Relaxed point defects in La2ZrO5 (Pnma)

Each is one defect in a periodic cell, named by the atoms that it adds and removes. Nearby atoms may have rearranged, and its site needn't be the most stable one. Unless it was free, the lattice is the bulk crystal's, which may come from another functional.

One interstitial La atom (La33O80Zr16, charge +3), loosely relaxed in r2SCAN:
129
Lattice="7.7648 -7.8136 0 7.7648 7.8136 0 0 0 16.5256" pbc="T T T"
O 1.107 -0.977 0.06
O 14.224 0.799 0.11
O 6.459 5.062 0.107
O 4.653 2.826 0.423
O 12.417 3.035 0.424
O 4.463 -0.976 0.588
O 12.06 -0.976 0.97
Zr 12.307 -3.088 1.105
Zr 12.308 1.135 1.106
Zr 4.92 -2.873 1.184
Zr 4.92 0.921 1.184
La 1.32 1.142 1.233
La 9.085 4.719 1.232
La 8.54 -2.907 1.446
La 8.54 0.955 1.444
La 14.485 -0.977 1.757
O 10.777 -3.159 2.457
O 3.294 -3.013 2.547
O 3.294 1.061 2.547
O 10.777 1.207 2.457
O 6.239 -2.841 2.715
O 6.24 0.89 2.716
O 8.486 -4.996 2.812
O 13.522 0.885 2.816
O 8.487 3.043 2.811
O 5.756 4.975 2.816
O 8.757 -0.975 2.941
O 8.599 6.836 3.043
La 10.94 -0.976 3.76
La 2.963 -0.976 4.072
La 6.578 -4.946 4.16
La 10.422 -4.895 4.178
La 10.423 2.943 4.179
La 6.581 2.997 4.162
La 6.92 -0.976 4.353
La 7.147 6.838 5.018
O 4.83 -0.976 5.403
O 12.655 -0.976 5.353
O 4.615 2.859 5.384
O 12.38 3.003 5.384
O 10.116 -2.855 5.526
O 2.112 0.887 5.476
O 10.117 0.903 5.525
O 9.879 4.975 5.478
O 7.15 -3.039 5.706
O 7.152 1.086 5.706
O 7.04 -6.611 5.875
O 7.041 4.661 5.876
La 12.422 -2.94 6.826
La 12.422 0.988 6.827
La 4.892 -2.932 6.929
La 4.894 0.98 6.929
Zr 8.755 -2.911 7.072
Zr 8.756 0.959 7.072
Zr 8.759 -6.783 7.187
Zr 8.759 4.831 7.188
O 8.211 6.838 7.338
O 8.406 -0.976 7.644
O 8.607 -4.836 7.784
O 8.607 2.884 7.784
O 2.751 0.913 8.249
O 5.051 -4.936 8.283
O 10.491 -2.875 8.266
O 5.078 -0.976 8.283
O 12.848 -0.976 8.261
O 10.491 0.923 8.267
O 5.051 2.984 8.283
O 10.516 4.948 8.25
O 7.004 -2.933 8.754
O 7.003 0.98 8.753
O 7.215 -6.837 8.926
O 7.216 4.884 8.927
Zr 6.82 -4.88 9.425
Zr 6.851 -0.977 9.408
Zr 6.82 2.928 9.426
Zr 6.809 6.837 9.429
La 10.752 2.907 9.624
La 2.986 2.954 9.624
La 3.15 -0.976 9.73
La 10.835 -0.976 9.683
O 8.465 -0.976 10.743
O 8.519 6.838 10.709
O 8.47 -4.825 10.751
O 8.47 2.872 10.751
O 5.577 -4.891 11.038
O 5.532 -0.977 11.011
O 13.326 -0.976 11.038
O 5.578 2.94 11.039
O 3.074 -2.964 11.143
O 10.842 -2.937 11.145
O 3.073 1.012 11.142
O 10.842 0.984 11.145
La 8.762 -6.8 12.146
La 8.763 4.848 12.145
La 8.795 -2.943 12.239
La 8.796 0.99 12.239
La 4.954 -2.949 12.475
La 4.953 0.996 12.474
La 12.685 0.992 12.497
La 4.919 4.872 12.499
O 6.962 -6.78 13.649
O 9.473 -4.895 13.633
O 9.477 2.943 13.631
O 6.963 4.828 13.648
O 6.956 -2.985 13.664
O 6.956 1.032 13.663
O 1.555 -0.977 13.764
O 9.366 -0.976 13.78
O 4.542 -0.976 14.012
O 12.356 -0.975 14.041
O 4.595 2.914 13.986
O 12.36 2.947 13.986
La 7.026 6.838 14.909
La 6.995 -0.976 15.052
La 6.78 -4.892 15.189
Zr 2.913 2.923 15.209
La 6.782 2.94 15.188
Zr 10.678 2.937 15.208
Zr 2.92 -0.976 15.269
Zr 10.666 -0.976 15.32
O 3.045 -2.935 15.938
O 10.99 -2.945 15.877
O 3.044 0.982 15.938
O 10.991 0.993 15.878
O 8.924 -4.808 16.426
O 8.925 2.856 16.425
O 6.596 -2.862 16.506
O 8.941 -0.977 16.518
O 6.596 0.91 16.505

One interstitial La atom (La33O80Zr16, charge +2, atomic moments summing to 0.5 μB), relaxed in r2SCAN:
129
Lattice="7.7648 -7.8136 0 7.7648 7.8136 0 0 0 16.5256" pbc="T T T"
O 1.095 -0.989 0.048
O 6.602 0.935 0.005
O 14.222 0.832 0.082
O 6.488 4.989 0.189
O 4.62 2.807 0.258
O 12.404 3.049 0.427
O 4.478 -0.936 0.601
O 12.087 -0.984 1.018
Zr 12.307 1.14 1.107
Zr 12.356 -3.182 1.202
Zr 4.914 -2.843 1.187
Zr 4.93 0.999 1.238
La 1.294 1.143 1.209
La 9.083 4.715 1.226
La 8.542 -2.902 1.45
La 8.539 0.95 1.461
La 14.486 -0.956 1.728
O 10.748 -3.121 2.458
O 3.288 -3.007 2.544
O 3.239 0.984 2.519
O 10.776 1.221 2.453
O 6.242 -2.837 2.713
O 6.286 0.806 2.735
O 8.497 -4.994 2.797
O 13.533 0.924 2.803
O 8.467 3.052 2.798
O 8.776 -0.976 2.95
O 5.759 5.184 2.963
O 8.585 6.83 3.043
La 10.99 -0.986 3.703
La 10.492 -4.909 4.105
La 2.946 -0.982 4.064
La 6.523 3.003 4.091
La 6.597 -4.951 4.161
La 10.403 2.947 4.177
La 6.932 -0.973 4.361
La 7.101 6.795 4.981
O 4.824 -0.98 5.402
O 12.614 -0.963 5.386
O 4.613 2.851 5.431
O 12.376 3.007 5.371
O 10.124 -2.887 5.518
O 2.116 0.89 5.457
O 10.111 0.937 5.533
O 9.859 4.969 5.471
O 7.144 -3.056 5.708
O 7.142 1.087 5.709
O 7.029 -6.634 5.862
O 7.021 4.655 5.892
La 12.409 -2.952 6.825
La 12.41 0.99 6.813
La 4.898 -2.935 6.917
La 4.906 0.981 6.925
Zr 8.764 -2.924 7.047
Zr 8.755 -6.792 7.15
Zr 8.743 0.963 7.061
Zr 8.742 4.829 7.177
O 8.21 6.834 7.342
O 8.377 -0.984 7.593
O 8.607 -4.847 7.783
O 8.607 2.884 7.806
O 2.744 0.904 8.237
O 10.512 4.944 8.239
O 5.048 -4.936 8.288
O 10.48 -2.868 8.268
O 5.079 -0.985 8.287
O 12.854 -0.978 8.265
O 10.481 0.909 8.27
O 5.048 2.981 8.31
O 7.006 -2.939 8.759
O 7.002 0.975 8.755
O 7.217 -6.836 8.924
O 7.222 4.883 8.943
Zr 6.82 -4.886 9.425
Zr 6.858 -0.983 9.403
Zr 6.825 2.925 9.427
Zr 6.814 6.842 9.425
La 2.954 2.947 9.601
La 10.732 2.905 9.611
La 3.146 -0.979 9.718
La 10.86 -0.978 9.69
O 8.475 -0.971 10.735
O 8.515 6.84 10.724
O 8.472 -4.831 10.755
O 8.481 2.863 10.759
O 5.54 -0.981 11.009
O 13.316 -0.968 11.033
O 5.592 -4.893 11.052
O 3.075 -2.964 11.136
O 10.844 -2.947 11.138
O 3.081 1.01 11.134
O 10.848 0.985 11.149
O 5.615 2.936 11.061
La 8.799 -2.941 12.247
La 1.016 1.017 12.167
La 8.77 4.843 12.152
La 8.807 0.984 12.253
La 4.955 -2.946 12.475
La 4.961 1.001 12.467
La 12.686 0.994 12.507
La 4.926 4.865 12.485
O 9.471 -4.874 13.622
O 9.508 2.941 13.621
O 6.969 -6.795 13.652
O 6.953 -2.961 13.664
O 6.96 1.027 13.672
O 6.967 4.83 13.662
O 1.555 -0.987 13.766
O 9.395 -0.99 13.789
O 4.583 2.925 13.944
O 4.54 -0.97 14.01
O 12.373 2.95 13.989
O 12.371 -0.989 14.054
La 7.026 6.833 14.91
La 6.979 -0.963 15.076
La 6.778 -4.879 15.193
Zr 10.687 -4.87 15.217
La 6.754 2.933 15.2
Zr 10.689 2.938 15.221
Zr 2.924 -0.967 15.276
Zr 10.682 -0.997 15.347
O 3.052 -2.927 15.941
O 11.003 -2.944 15.939
O 2.976 0.988 15.899
O 11.01 0.985 15.872
O 8.918 -4.791 16.417
O 8.934 2.852 16.414
O 6.591 -2.856 16.505
O 8.939 -0.967 16.52

One interstitial Zr atom (La32O80Zr17, charge +4), loosely relaxed in r2SCAN:
129
Lattice="7.7648 -7.8136 0 7.7648 7.8136 0 0 0 16.5256" pbc="T T T"
O 8.985 -0.975 0.005
O 14.328 0.604 0.349
O 6.562 5.255 0.347
O 4.784 -4.815 0.481
O 4.784 2.862 0.479
O 4.515 -0.976 0.554
O 12.09 -0.977 0.916
Zr 12.295 -3.064 1.113
Zr 12.297 1.11 1.115
Zr 4.937 -2.869 1.188
Zr 4.937 0.917 1.188
La 1.309 1.103 1.211
La 9.077 4.758 1.207
La 8.542 -2.908 1.464
La 8.542 0.958 1.464
Zr 14.329 -0.978 1.763
O 10.816 -3.204 2.456
O 3.293 -2.964 2.544
O 3.293 1.011 2.543
O 10.816 1.252 2.456
O 6.257 -2.832 2.719
O 6.256 0.88 2.719
O 8.443 -5.027 2.802
O 8.444 3.076 2.8
O 8.313 6.836 2.765
O 13.444 0.509 2.886
O 5.68 5.347 2.884
O 8.795 -0.976 2.958
La 11.037 -0.975 3.735
La 2.905 -0.976 4.08
La 6.562 -4.93 4.186
La 10.384 -4.932 4.183
La 6.562 2.98 4.183
La 10.384 2.98 4.184
La 6.929 -0.975 4.345
La 7.056 6.838 4.95
O 4.78 -0.976 5.35
O 12.6 -0.977 5.44
O 1.978 0.836 5.399
O 4.586 2.833 5.367
O 12.351 3.028 5.368
O 9.745 5.025 5.4
O 10.114 -2.906 5.531
O 10.114 0.954 5.531
O 7.135 -3.085 5.665
O 7.136 1.133 5.666
O 6.971 -6.623 5.867
O 6.972 4.671 5.866
La 12.387 -2.949 6.837
La 12.387 0.995 6.837
La 4.909 -2.931 6.937
La 4.909 0.98 6.937
Zr 8.749 -2.917 7.06
Zr 8.749 0.965 7.06
Zr 8.705 -6.802 7.173
Zr 8.705 4.85 7.174
O 8.158 6.838 7.367
O 8.305 -0.976 7.531
O 8.584 -4.847 7.766
O 8.585 2.896 7.767
O 2.73 0.906 8.191
O 10.495 4.956 8.191
O 5.035 -4.927 8.294
O 10.445 -2.852 8.282
O 5.071 -0.976 8.272
O 12.837 -0.976 8.283
O 10.445 0.9 8.282
O 5.035 2.975 8.294
O 6.997 -2.934 8.744
O 6.996 0.982 8.744
O 7.202 -6.833 8.922
O 7.202 4.881 8.922
Zr 6.816 -4.88 9.426
Zr 6.856 -0.976 9.394
Zr 6.816 2.928 9.426
Zr 6.807 6.837 9.42
La 2.956 2.945 9.607
La 10.721 2.916 9.608
La 3.131 -0.976 9.7
La 10.886 -0.976 9.723
O 8.478 -4.83 10.745
O 8.479 -0.976 10.718
O 8.478 2.878 10.745
O 8.511 6.837 10.719
O 5.543 -0.976 11
O 13.322 -0.976 11.047
O 5.609 -4.891 11.059
O 3.075 -2.961 11.122
O 3.072 1.008 11.122
O 5.608 2.938 11.059
O 10.861 -2.957 11.162
O 10.862 1.004 11.163
La 8.805 -2.941 12.217
La 1.009 1.007 12.151
La 8.806 0.99 12.217
La 8.775 4.854 12.15
La 4.963 -2.947 12.461
La 4.958 0.994 12.461
La 12.713 0.994 12.512
La 4.946 4.867 12.511
O 9.476 -4.89 13.645
O 9.481 2.938 13.642
O 6.991 -6.782 13.717
O 6.976 -2.996 13.672
O 1.622 -0.977 13.74
O 6.975 1.046 13.67
O 6.991 4.829 13.716
O 9.4 -0.975 13.778
O 4.602 -0.977 13.995
O 4.615 2.914 13.996
O 12.381 2.947 13.997
O 12.393 -0.976 14.063
La 7.1 6.838 14.94
La 7.016 -0.975 15.06
La 6.832 -4.836 15.164
Zr 2.929 2.921 15.2
La 6.83 2.885 15.166
Zr 10.696 2.94 15.2
Zr 2.984 -0.976 15.273
Zr 10.696 -0.976 15.32
O 3.121 -2.955 15.948
O 11.044 -2.953 15.898
O 3.119 1.002 15.949
O 11.045 1 15.899
O 8.941 -4.808 16.423
O 8.942 2.855 16.421
O 6.627 -2.847 16.515
O 1.217 -0.976 16.51
O 6.627 0.895 16.514

One interstitial Zr atom (La32O80Zr17, charge +3, atomic moments summing to 0.5 μB), loosely relaxed in r2SCAN:
129
Lattice="7.7648 -7.8136 0 7.7648 7.8136 0 0 0 16.5256" pbc="T T T"
O 8.969 -0.962 0.007
O 6.628 0.93 0.009
O 14.32 0.598 0.317
O 4.699 2.835 0.258
O 6.563 5.198 0.39
O 12.533 3.004 0.489
O 4.533 -0.937 0.566
O 12.127 -1.002 1.015
Zr 12.313 1.107 1.127
Zr 12.337 -3.17 1.211
Zr 4.932 -2.845 1.187
Zr 4.937 0.993 1.222
La 1.281 1.093 1.193
La 9.082 4.751 1.207
La 8.546 -2.902 1.466
La 8.544 0.954 1.476
Zr 14.311 -0.988 1.757
O 10.77 -3.139 2.467
O 3.291 -2.959 2.545
O 3.246 0.951 2.517
O 10.825 1.25 2.467
O 6.257 -2.84 2.714
O 6.285 0.824 2.726
O 8.468 -5.02 2.793
O 8.448 3.072 2.793
O 8.311 6.827 2.754
O 13.512 0.59 2.873
O 8.793 -0.967 2.964
O 5.714 5.429 2.989
La 11.038 -0.979 3.713
La 10.464 -4.932 4.113
La 2.892 -0.977 4.074
La 6.531 2.998 4.127
La 6.595 -4.94 4.181
La 10.375 2.975 4.188
La 6.921 -0.969 4.341
La 7.034 6.827 4.924
O 4.77 -0.978 5.353
O 12.582 -0.963 5.448
O 1.984 0.848 5.383
O 4.595 2.834 5.421
O 12.36 3.027 5.357
O 9.74 5.021 5.396
O 10.122 -2.919 5.522
O 10.111 0.968 5.536
O 7.132 -3.084 5.675
O 7.129 1.116 5.676
O 6.968 -6.63 5.867
O 6.966 4.686 5.878
La 12.392 -2.953 6.839
La 12.385 1 6.832
La 4.913 -2.933 6.926
La 4.925 0.984 6.933
Zr 8.758 -2.925 7.037
Zr 8.736 0.968 7.05
Zr 8.71 -6.796 7.143
Zr 8.693 4.846 7.159
O 8.178 6.841 7.382
O 8.313 -0.982 7.52
O 8.593 -4.848 7.775
O 8.585 2.896 7.783
O 2.73 0.904 8.183
O 10.492 4.953 8.183
O 5.034 -4.922 8.298
O 10.447 -2.846 8.276
O 5.073 -0.983 8.275
O 12.841 -0.972 8.285
O 10.444 0.898 8.279
O 5.035 2.974 8.317
O 7 -2.938 8.749
O 6.997 0.977 8.744
O 7.199 -6.827 8.915
O 7.202 4.882 8.927
Zr 6.815 -4.881 9.429
Zr 6.858 -0.983 9.394
Zr 6.821 2.927 9.425
Zr 6.814 6.845 9.415
La 2.927 2.946 9.585
La 10.704 2.916 9.591
La 3.122 -0.977 9.688
La 10.885 -0.972 9.717
O 8.48 -0.971 10.723
O 8.51 6.841 10.726
O 8.476 -4.834 10.754
O 8.486 2.872 10.753
O 5.546 -0.982 10.999
O 13.322 -0.966 11.043
O 5.616 -4.892 11.071
O 3.075 -2.959 11.113
O 3.077 1.01 11.112
O 5.638 2.935 11.073
O 10.859 -2.958 11.151
O 10.862 1.003 11.162
La 8.811 -2.941 12.234
La 1.027 1.013 12.173
La 8.815 0.987 12.235
La 8.784 4.852 12.157
La 4.965 0.997 12.448
La 4.959 -2.944 12.461
La 12.71 0.991 12.516
La 4.953 4.866 12.49
O 9.459 -4.871 13.649
O 9.525 2.936 13.632
O 6.992 -6.795 13.714
O 6.967 -2.975 13.672
O 1.616 -0.993 13.74
O 6.972 1.048 13.679
O 6.993 4.82 13.715
O 9.411 -0.985 13.789
O 4.589 2.923 13.941
O 4.593 -0.971 13.992
O 12.396 2.946 14.003
O 12.391 -0.991 14.071
La 7.089 6.827 14.94
La 6.992 -0.961 15.081
La 6.841 -4.83 15.156
Zr 2.942 2.937 15.221
La 6.795 2.888 15.171
Zr 10.711 2.932 15.219
Zr 2.98 -0.973 15.276
Zr 10.698 -1.001 15.343
O 3.042 0.992 15.909
O 11.061 0.981 15.91
O 3.135 -2.953 15.955
O 11.028 -2.947 15.96
O 8.93 -4.799 16.422
O 8.946 2.852 16.407
O 6.62 -2.846 16.508
O 1.193 -1.002 16.503

O in place of one La atom (La31O81Zr16, charge +1), loosely relaxed in r2SCAN:
128
Lattice="7.7648 -7.8136 0 7.7648 7.8136 0 0 0 16.5256" pbc="T T T"
O 6.674 -2.916 0.021
O 1.215 -1.007 0.054
O 4.608 2.922 0.535
O 12.527 2.909 0.486
O 4.696 -1.008 0.562
O 12.379 -0.985 0.583
Zr 12.675 0.96 1.146
Zr 4.875 -2.96 1.189
Zr 4.869 0.934 1.181
Zr 4.896 4.905 1.166
La 8.732 0.971 1.346
La 8.678 -6.857 1.374
La 8.697 -2.919 1.379
La 8.651 4.859 1.428
O 3.249 -2.959 2.511
O 11.032 -2.96 2.497
O 3.242 0.97 2.524
O 11.053 1 2.503
O 14.005 0.967 2.695
O 6.217 4.889 2.714
O 8.635 -4.889 2.846
O 6.186 -2.951 2.757
O 8.642 -0.97 2.837
O 6.15 0.956 2.759
O 8.621 2.891 2.862
O 8.644 6.84 2.893
La 10.626 -4.886 4.037
La 2.888 -0.992 4.038
La 10.654 -0.98 4
La 10.632 2.919 4.033
La 6.768 -4.888 4.22
La 6.762 -0.976 4.22
La 14.536 -0.974 4.234
La 6.736 2.9 4.218
O 9.972 -2.901 5.449
O 4.752 -0.999 5.381
O 12.512 -0.977 5.363
O 4.729 2.946 5.373
O 12.515 2.922 5.371
O 9.96 4.863 5.448
O 10.012 0.957 5.484
O 2.343 0.964 5.606
O 7.091 -2.936 5.706
O 7.077 0.982 5.719
O 7.078 4.869 5.712
O 7.129 -6.844 5.754
La 4.852 -2.948 6.897
La 12.602 -2.921 6.894
La 4.723 0.981 6.886
La 12.523 0.973 6.859
Zr 8.7 -2.9 7.04
Zr 8.691 4.85 7.039
Zr 8.724 -6.838 7.122
Zr 8.695 0.971 7.055
O 8.512 -4.855 7.659
O 8.435 -0.965 7.69
O 8.488 2.914 7.71
O 8.514 6.804 7.683
O 10.486 -2.885 8.217
O 10.463 0.955 8.232
O 10.487 4.854 8.201
O 5.001 -4.927 8.284
O 4.941 -0.966 8.257
O 12.788 -0.942 8.27
O 4.943 2.928 8.257
O 2.664 0.98 8.441
O 6.882 -2.892 8.665
O 6.918 0.986 8.719
O 6.907 4.844 8.688
O 7.101 -6.838 8.836
Zr 6.826 -4.86 9.399
Zr 6.71 -0.95 9.382
Zr 6.703 2.911 9.423
Zr 6.837 6.81 9.417
La 2.86 -1.124 9.549
La 10.642 -4.732 9.567
La 10.786 -0.951 9.629
La 10.7 2.903 9.592
O 8.483 -4.487 10.518
O 8.476 6.534 10.585
O 8.357 -0.92 10.721
O 8.348 2.872 10.742
O 5.616 -4.854 11.041
O 13.315 -1.013 11.018
O 5.385 -0.895 10.994
O 5.343 2.824 10.995
O 3.063 -3.001 11.102
O 10.801 -2.867 11.143
O 10.899 0.99 11.17
La 8.698 -2.843 12.153
La 8.776 4.885 12.247
La 8.822 0.984 12.269
La 12.858 0.977 12.366
La 4.889 -2.947 12.492
La 12.611 -2.914 12.549
O 8.37 -6.501 12.556
La 4.841 0.953 12.564
O 1.839 1.715 13.159
O 6.824 0.958 13.54
O 7.393 -6.798 13.589
O 6.879 4.804 13.601
O 6.915 -2.924 13.661
O 9.461 -0.955 13.723
O 9.403 -4.754 13.753
O 9.379 2.853 13.78
O 1.634 -1.394 13.938
O 4.554 -0.964 13.999
O 12.434 -0.875 14.003
O 4.49 2.861 14.005
O 12.363 2.854 13.971
La 6.885 -0.983 15.148
La 6.949 2.908 15.108
La 7.091 6.742 15.081
La 6.83 -4.829 15.212
Zr 10.749 -0.95 15.315
Zr 10.718 2.901 15.325
Zr 2.953 -1.062 15.386
Zr 3.071 2.894 15.52
O 11.011 -2.916 15.918
O 3.275 -2.987 16.007
O 3.194 0.926 16.046
O 10.938 0.982 16.016
O 14.416 0.915 16.419
O 8.976 -4.879 16.462
O 8.969 -0.987 16.462
O 6.643 0.987 16.521
O 8.96 2.945 16.492
O 6.653 4.866 16.492

O in place of one La atom (La31O81Zr16, charge -1), loosely relaxed in r2SCAN:
128
Lattice="7.7648 -7.8136 0 7.7648 7.8136 0 0 0 16.5256" pbc="T T T"
O 8.982 -4.857 0.032
O 8.945 -0.988 0.009
O 6.62 0.98 0.001
O 6.635 4.88 0.039
O 14.415 1.068 0.1
O 12.477 -0.932 0.503
O 4.583 -0.961 0.565
O 12.284 2.938 0.632
O 4.648 2.965 0.621
Zr 4.879 -2.945 1.156
Zr 12.628 -2.89 1.186
Zr 4.874 1.018 1.181
Zr 12.626 1.003 1.199
La 8.741 -6.817 1.333
La 8.676 4.906 1.336
La 8.612 -2.925 1.409
La 8.668 0.989 1.374
O 3.234 -2.874 2.511
O 10.976 -2.9 2.525
O 10.938 0.956 2.499
O 3.25 0.977 2.551
O 6.178 -2.951 2.733
O 6.168 0.996 2.758
O 8.607 2.964 2.847
O 6.136 4.92 2.787
O 8.601 6.869 2.818
O 8.611 -4.913 2.89
O 8.574 -0.966 2.887
O 13.809 0.99 2.853
La 10.633 -4.867 4.03
La 2.828 -0.98 4.045
La 10.604 -0.969 4.012
La 10.639 2.961 3.971
La 6.7 -0.962 4.233
La 14.497 -0.972 4.234
La 6.739 2.94 4.233
La 6.744 -4.893 4.259
O 4.691 -0.999 5.408
O 12.471 -0.987 5.36
O 4.722 2.921 5.383
O 12.475 2.977 5.372
O 9.885 4.864 5.409
O 9.979 -2.924 5.478
O 10.02 1.012 5.499
O 2.276 0.981 5.574
O 7.079 -2.911 5.714
O 7.07 0.965 5.718
O 7.037 4.885 5.714
O 7.077 -6.842 5.769
La 12.44 0.984 6.82
La 4.844 -2.93 6.945
La 12.556 -2.935 6.898
La 4.706 0.964 6.914
Zr 8.667 4.848 7.043
Zr 8.689 -6.836 7.115
Zr 8.695 -2.909 7.063
Zr 8.688 0.979 7.066
O 8.455 -4.867 7.654
O 8.462 -0.966 7.674
O 8.406 2.916 7.684
O 8.488 6.805 7.672
O 12.741 -0.93 8.223
O 10.441 0.981 8.243
O 10.456 4.823 8.182
O 5.012 -4.938 8.259
O 10.458 -2.938 8.253
O 4.935 -0.963 8.329
O 4.919 2.896 8.273
O 2.645 0.981 8.38
O 6.829 4.836 8.623
O 6.9 -2.896 8.671
O 6.936 0.975 8.744
O 7.101 -6.849 8.872
Zr 6.821 -4.863 9.416
Zr 6.752 -0.965 9.437
Zr 6.704 2.915 9.399
Zr 6.758 6.798 9.385
La 10.634 -4.803 9.637
La 2.768 -1.091 9.59
La 10.778 2.905 9.647
La 10.764 -0.96 9.664
O 8.356 6.348 10.525
O 8.46 -4.569 10.569
O 8.454 -0.925 10.699
O 8.34 2.908 10.74
O 5.539 -4.807 10.999
O 13.241 -1.016 10.964
O 5.377 2.859 10.995
O 3.046 -2.999 11.099
O 10.828 -2.901 11.138
O 5.585 -0.938 11.091
O 10.867 0.995 11.162
O 2.733 0.255 11.667
La 8.76 -2.93 12.243
La 8.752 4.834 12.214
La 8.829 0.969 12.271
La 12.919 1.007 12.396
La 4.857 -2.884 12.532
La 4.894 4.902 12.511
La 4.862 0.992 12.599
O 2.152 0.341 12.995
O 6.888 -2.9 13.606
O 1.925 -1.008 13.568
O 6.916 1.01 13.607
O 6.935 4.938 13.658
O 6.919 -6.864 13.779
O 9.326 -0.921 13.803
O 9.381 2.922 13.775
O 9.451 -4.452 13.913
O 12.283 -0.965 13.967
O 4.608 2.947 14.048
O 12.334 2.934 13.995
O 4.648 -0.924 14.094
La 7.073 -4.9 15.009
La 6.965 -0.973 15.097
La 6.935 2.958 15.129
La 14.528 -0.899 15.18
Zr 10.686 -0.95 15.332
Zr 10.733 2.92 15.325
Zr 10.729 -4.785 15.381
Zr 3.094 -0.924 15.471
O 3.203 -2.919 15.947
O 11.01 -2.87 16.043
O 10.922 0.977 15.98
O 3.191 1.033 16.057
O 1.204 -0.959 16.363
O 6.613 -2.935 16.514
O 8.95 2.949 16.504

O in place of one La atom (La31O81Zr16, charge -3), loosely relaxed in r2SCAN:
128
Lattice="7.7648 -7.8136 0 7.7648 7.8136 0 0 0 16.5256" pbc="T T T"
O 6.65 -2.918 0.021
O 8.952 -0.986 0.006
O 14.401 0.948 0.001
O 6.633 4.965 0.014
O 8.954 -4.894 0.092
O 1.225 -0.94 0.065
O 6.642 0.958 0.053
O 4.699 2.952 0.548
O 4.624 -0.98 0.61
O 12.437 2.921 0.602
O 12.3 -0.947 0.667
Zr 4.871 -2.945 1.186
Zr 12.634 -2.894 1.172
Zr 4.835 0.988 1.166
Zr 12.679 0.982 1.191
La 8.753 0.997 1.333
La 8.606 -6.837 1.44
La 8.655 -2.916 1.423
La 8.66 4.896 1.384
O 10.988 -2.953 2.532
O 3.243 -2.937 2.542
O 3.187 1.001 2.496
O 11.012 1.023 2.549
O 6.181 -2.914 2.769
O 6.051 0.981 2.81
O 13.972 0.973 2.77
O 6.15 4.901 2.774
O 8.587 -4.852 2.922
O 8.605 -0.927 2.879
O 8.586 2.919 2.857
O 8.609 6.807 2.908
La 10.612 -4.885 4.033
La 2.87 -0.966 4.02
La 10.644 -0.98 3.988
La 10.599 2.956 4.033
La 6.723 -0.953 4.24
La 6.699 2.927 4.221
La 6.737 -4.859 4.294
La 14.538 -0.991 4.309
O 9.958 -2.911 5.448
O 4.709 -0.951 5.425
O 12.479 -1.014 5.352
O 2.102 0.969 5.393
O 4.696 2.9 5.424
O 12.458 2.993 5.377
O 9.927 4.905 5.433
O 10.058 0.972 5.533
O 7.066 -2.886 5.715
O 7.11 0.988 5.726
O 7.055 4.83 5.708
O 6.979 -6.817 5.756
La 12.44 0.984 6.83
La 12.563 -2.957 6.932
Zr 8.664 -6.832 7.048
La 4.82 -2.899 6.953
La 4.811 0.977 6.969
Zr 8.714 -2.909 7.07
Zr 8.721 0.978 7.1
Zr 8.701 4.869 7.067
O 8.403 -4.866 7.6
O 8.379 6.828 7.56
O 8.44 -0.965 7.68
O 8.46 2.921 7.69
O 4.995 -4.911 8.246
O 10.461 -2.922 8.219
O 12.757 -0.94 8.192
O 2.651 0.975 8.162
O 10.462 4.881 8.2
O 4.981 -0.945 8.345
O 10.454 0.973 8.279
O 4.969 2.898 8.334
O 6.875 4.849 8.628
O 6.901 -2.898 8.671
O 6.969 0.98 8.774
O 7.084 -6.838 8.855
Zr 6.803 -4.867 9.415
Zr 6.785 2.943 9.437
Zr 6.777 6.813 9.389
Zr 6.796 -0.981 9.455
La 10.81 -0.993 9.684
La 2.869 -0.93 9.686
La 2.869 2.882 9.701
La 10.776 2.942 9.67
O 8.41 6.387 10.47
O 8.414 -4.512 10.557
O 8.485 -0.934 10.714
O 8.471 2.899 10.708
O 13.166 -1.064 10.894
O 5.499 -4.834 10.991
O 3.183 0.97 10.997
O 3.073 -2.928 11.13
O 5.625 -1.02 11.109
O 5.606 2.978 11.087
O 10.824 -2.945 11.16
O 10.891 0.976 11.185
La 8.774 -2.948 12.273
La 8.815 0.998 12.281
La 8.776 4.928 12.265
La 12.886 0.979 12.427
La 4.876 -2.916 12.549
La 4.79 0.983 12.54
La 4.908 4.904 12.515
O 15.005 0.023 12.713
O 6.916 1.013 13.642
O 7.201 -6.705 13.723
O 6.9 -2.891 13.662
O 9.495 2.883 13.73
O 6.912 4.791 13.662
O 9.386 -0.911 13.806
O 9.386 -4.464 13.97
O 1.732 -1.458 13.976
O 12.352 -0.915 14.041
O 4.544 2.95 14.028
O 4.61 -0.967 14.068
O 12.404 2.91 14.061
La 7.125 6.835 14.995
La 7.003 -4.828 15.128
La 6.951 -0.948 15.103
La 6.826 2.934 15.167
Zr 10.73 2.93 15.327
Zr 10.697 -4.828 15.387
Zr 2.999 -1.021 15.423
Zr 10.733 -0.952 15.354
O 10.993 -2.891 16.044
O 3.219 0.993 15.952
O 10.895 0.999 16.036
O 3.235 -2.972 16.086
O 8.922 2.964 16.484
